Relaxed structures: VN

In VN, one V atom in 18 was replaced by Mn, Ni or Pb. All runs used one cell of 36 atoms, in which the atoms and the lattice relaxed.

VN (I41md), relaxed in r2SCAN+rVV10:
{"group": "I4_1md", "cell": {"a": 2.668, "c": 9.475}, "sites": [["N", "4a", 0, 0, 0.1672], ["V", "4a", 0, 0, 0.7496]]}

VN (I41md), relaxed in HISS:
{"group": "I4_1md", "cell": {"a": 2.64, "c": 9.359}, "sites": [["N", "4a", 0, 0, 0.1672], ["V", "4a", 0, 0, 0.7496]]}

Mn substituting for V in VN (I41md), 1 in 18, spin-polarized, relaxed in r2SCAN:
{"group": "Imm2", "cell": {"a": 8.006, "b": 8.018, "c": 9.511}, "sites": [["Mn", "2a", 0, 0, 0.9884], ["N", "2a", 0, 0, 0.4179], ["N", "2b", 0, 0.5, 0.1674], ["N", "4c", 0.1667, 0.5, 0.9175], ["N", "4c", 0.1668, 0, 0.6671], ["N", "4d", 0, 0.1707, 0.171], ["N", "4d", 0, 0.3345, 0.4182], ["N", "8e", 0.1672, 0.3339, 0.6673], ["N", "8e", 0.1678, 0.1688, 0.9165], ["V", "2b", 0, 0.5, 0.7498], ["V", "4c", 0.166, 0, 0.2491], ["V", "4c", 0.1675, 0.5, 0.4995], ["V", "4d", 0, 0.1675, 0.7498], ["V", "4d", 0, 0.332, 0.0002], ["V", "8e", 0.1663, 0.3334, 0.25], ["V", "8e", 0.1668, 0.1668, 0.4998]]}

Mn substituting for V in VN (I41md), 1 in 18, spin-polarized, relaxed in PBEsol:
{"group": "Imm2", "cell": {"a": 7.958, "b": 7.967, "c": 9.426}, "sites": [["Mn", "2a", 0, 0, 0.9912], ["N", "2a", 0, 0, 0.4176], ["N", "2b", 0, 0.5, 0.1671], ["N", "4c", 0.1666, 0.5, 0.9172], ["N", "4c", 0.167, 0, 0.667], ["N", "4d", 0, 0.1688, 0.1698], ["N", "4d", 0, 0.3345, 0.4179], ["N", "8e", 0.1664, 0.167, 0.9169], ["N", "8e", 0.1669, 0.3334, 0.6674], ["V", "2b", 0, 0.5, 0.7499], ["V", "4c", 0.1655, 0, 0.2484], ["V", "4c", 0.1678, 0.5, 0.4996], ["V", "4d", 0, 0.1668, 0.7506], ["V", "4d", 0, 0.3316, 0.9998], ["V", "8e", 0.1664, 0.3336, 0.2498], ["V", "8e", 0.1666, 0.1668, 0.4998]]}

Mn substituting for V in VN (I41md), 1 in 18, spin-polarized, relaxed in r2SCAN+rVV10:
{"group": "Imm2", "cell": {"a": 7.993, "b": 8.005, "c": 9.488}, "sites": [["Mn", "2a", 0, 0, 0.9891], ["N", "2a", 0, 0, 0.4178], ["N", "2b", 0, 0.5, 0.1673], ["N", "4c", 0.1667, 0.5, 0.9175], ["N", "4c", 0.1668, 0, 0.6672], ["N", "4d", 0, 0.1705, 0.1708], ["N", "4d", 0, 0.3344, 0.4181], ["N", "8e", 0.1671, 0.3338, 0.6672], ["N", "8e", 0.1679, 0.1688, 0.9164], ["V", "2b", 0, 0.5, 0.7498], ["V", "4c", 0.1659, 0, 0.2491], ["V", "4c", 0.1676, 0.5, 0.4995], ["V", "4d", 0, 0.1675, 0.7499], ["V", "4d", 0, 0.3319, 0.0002], ["V", "8e", 0.1664, 0.3334, 0.25], ["V", "8e", 0.1668, 0.1668, 0.4998]]}

Ni substituting for V in VN (I41md), 1 in 18, spin-polarized, relaxed in r2SCAN:
{"group": "Imm2", "cell": {"a": 8.004, "b": 8.028, "c": 9.508}, "sites": [["N", "2a", 0, 0, 0.4184], ["N", "2b", 0, 0.5, 0.1663], ["N", "4c", 0.1663, 0, 0.6683], ["N", "4c", 0.1664, 0.5, 0.9176], ["N", "4d", 0, 0.1722, 0.1735], ["N", "4d", 0, 0.3351, 0.4178], ["N", "8e", 0.1669, 0.3343, 0.6669], ["N", "8e", 0.1742, 0.1741, 0.9135], ["Ni", "2a", 0, 0, 0.9945], ["V", "2b", 0, 0.5, 0.7498], ["V", "4c", 0.1649, 0, 0.2496], ["V", "4c", 0.17, 0.5, 0.4976], ["V", "4d", 0, 0.1691, 0.7525], ["V", "4d", 0, 0.3288, 0.9997], ["V", "8e", 0.1661, 0.3329, 0.2501], ["V", "8e", 0.1662, 0.1663, 0.4995]]}

Ni substituting for V in VN (I41md), 1 in 18, spin-polarized, relaxed in PBEsol:
{"group": "Imm2", "cell": {"a": 7.961, "b": 7.984, "c": 9.442}, "sites": [["N", "2a", 0, 0, 0.4182], ["N", "2b", 0, 0.5, 0.166], ["N", "4c", 0.1662, 0, 0.6681], ["N", "4c", 0.1665, 0.5, 0.9174], ["N", "4d", 0, 0.1717, 0.1734], ["N", "4d", 0, 0.3352, 0.4177], ["N", "8e", 0.167, 0.3343, 0.667], ["N", "8e", 0.1738, 0.1742, 0.9134], ["Ni", "2a", 0, 0, 0.9956], ["V", "2b", 0, 0.5, 0.7501], ["V", "4c", 0.165, 0, 0.2493], ["V", "4c", 0.1699, 0.5, 0.4981], ["V", "4d", 0, 0.1684, 0.7528], ["V", "4d", 0, 0.3291, 0.9996], ["V", "8e", 0.1661, 0.1665, 0.4995], ["V", "8e", 0.1661, 0.3329, 0.25]]}

Ni substituting for V in VN (I41md), 1 in 18, spin-polarized, relaxed in r2SCAN+rVV10:
{"group": "Imm2", "cell": {"a": 7.992, "b": 8.015, "c": 9.486}, "sites": [["N", "2a", 0, 0, 0.4183], ["N", "2b", 0, 0.5, 0.1663], ["N", "4c", 0.1663, 0, 0.6683], ["N", "4c", 0.1664, 0.5, 0.9176], ["N", "4d", 0, 0.172, 0.1733], ["N", "4d", 0, 0.3351, 0.4178], ["N", "8e", 0.1669, 0.3343, 0.6669], ["N", "8e", 0.1741, 0.174, 0.9135], ["Ni", "2a", 0, 0, 0.9949], ["V", "2b", 0, 0.5, 0.7499], ["V", "4c", 0.1649, 0, 0.2496], ["V", "4c", 0.1701, 0.5, 0.4977], ["V", "4d", 0, 0.169, 0.7526], ["V", "4d", 0, 0.3289, 0.9998], ["V", "8e", 0.1661, 0.3329, 0.2501], ["V", "8e", 0.1662, 0.1663, 0.4996]]}

Pb substituting for V in VN (I41md), 1 in 18, spin-polarized, relaxed in r2SCAN:
{"group": "Imm2", "cell": {"a": 8.07, "b": 8.175, "c": 9.631}, "sites": [["N", "2a", 0, 0, 0.4178], ["N", "2b", 0, 0.5, 0.1689], ["N", "4c", 0.1652, 0, 0.6678], ["N", "4c", 0.1691, 0.5, 0.9173], ["N", "4d", 0, 0.185, 0.1792], ["N", "4d", 0, 0.3353, 0.419], ["N", "8e", 0.1667, 0.3355, 0.6663], ["N", "8e", 0.1786, 0.1847, 0.9094], ["Pb", "2a", 0, 0, 0.0046], ["V", "2b", 0, 0.5, 0.748], ["V", "4c", 0.1645, 0.5, 0.5], ["V", "4c", 0.1693, 0, 0.2536], ["V", "4d", 0, 0.1722, 0.7448], ["V", "4d", 0, 0.3435, 0.999], ["V", "8e", 0.1654, 0.1652, 0.4988], ["V", "8e", 0.1669, 0.3343, 0.2509]]}

Pb substituting for V in VN (I41md), 1 in 18, spin-polarized, relaxed in PBEsol:
{"group": "Imm2", "cell": {"a": 8.037, "b": 8.128, "c": 9.552}, "sites": [["N", "2a", 0, 0, 0.4176], ["N", "2b", 0, 0.5, 0.1686], ["N", "4c", 0.1651, 0, 0.6677], ["N", "4c", 0.1687, 0.5, 0.917], ["N", "4d", 0, 0.184, 0.1792], ["N", "4d", 0, 0.3351, 0.4192], ["N", "8e", 0.1665, 0.3355, 0.6665], ["N", "8e", 0.1798, 0.1857, 0.9096], ["Pb", "2a", 0, 0, 0.0014], ["V", "2b", 0, 0.5, 0.7487], ["V", "4c", 0.1642, 0.5, 0.5002], ["V", "4c", 0.1688, 0, 0.2531], ["V", "4d", 0, 0.1709, 0.7456], ["V", "4d", 0, 0.3427, 0.999], ["V", "8e", 0.1649, 0.1651, 0.499], ["V", "8e", 0.1668, 0.3342, 0.2509]]}

Pb substituting for V in VN (I41md), 1 in 18, spin-polarized, relaxed in r2SCAN+rVV10:
{"group": "Imm2", "cell": {"a": 8.057, "b": 8.161, "c": 9.606}, "sites": [["N", "2a", 0, 0, 0.4178], ["N", "2b", 0, 0.5, 0.1689], ["N", "4c", 0.1652, 0, 0.6678], ["N", "4c", 0.169, 0.5, 0.9172], ["N", "4d", 0, 0.1848, 0.179], ["N", "4d", 0, 0.3352, 0.419], ["N", "8e", 0.1667, 0.3355, 0.6663], ["N", "8e", 0.1784, 0.1846, 0.9094], ["Pb", "2a", 0, 0, 0.0043], ["V", "2b", 0, 0.5, 0.7481], ["V", "4c", 0.1646, 0.5, 0.5], ["V", "4c", 0.1692, 0, 0.2535], ["V", "4d", 0, 0.1721, 0.7449], ["V", "4d", 0, 0.3433, 0.9991], ["V", "8e", 0.1654, 0.1652, 0.4989], ["V", "8e", 0.1669, 0.3343, 0.2509]]}
